Relaxed structures: Cmcm VB(010) on Im-3m V(100)

1 cell of VB(010) on 1 of V(100), with [100] along [001]; the film is strained by +0.8% and −1.7% in the plane and +0.3% along its normal. The learned potential PET-MAD placed the film on the substrate, for up to three pairs of terminations. DFT then relaxed up to 6 Å on each side of the interface, with the rest of the substrate held and the rest of the film rigid, and the same atoms of each slab alone.

The interface (6 B and 14 V atoms), relaxed in r2SCAN+rVV10:
20
Lattice="2.9789 0 0 0 2.9789 0 0 0 35.84" pbc="T T F"
V 1.486 1.482 6.872
V 2.978 2.973 8.208
V 1.489 1.487 9.707
V 0 2.977 11.232
V 1.493 1.492 12.671
V 0.011 0.007 14.159
V 1.506 1.501 15.669
V 0.019 0.014 17.108
V 1.511 1.505 18.7
B 0.022 0.016 19.421
B 0.022 1.506 20.411
V 1.511 0.017 21.1
V 0.022 1.506 22.736
B 1.512 0.017 23.421
B 1.511 1.506 24.425
V 0.023 0.018 25.099
V 1.513 1.506 26.732
B 0.022 0.016 27.424
B 0.023 1.503 28.428
V 1.512 0.015 29.004

The strained slab of Cmcm VB(010) alone (6 B and 6 V atoms), relaxed in r2SCAN+rVV10:
12
Lattice="2.9789 0 0 0 2.9789 0 0 0 24" pbc="T T F"
V 1.515 1.509 6.859
B 0.026 0.02 7.487
B 0.025 1.509 8.475
V 1.515 0.02 9.168
V 0.026 1.51 10.823
B 1.515 0.02 11.499
B 1.515 1.51 12.503
V 0.026 0.021 13.178
V 1.516 1.509 14.81
B 0.025 0.019 15.502
B 0.026 1.506 16.507
V 1.515 0.018 17.082
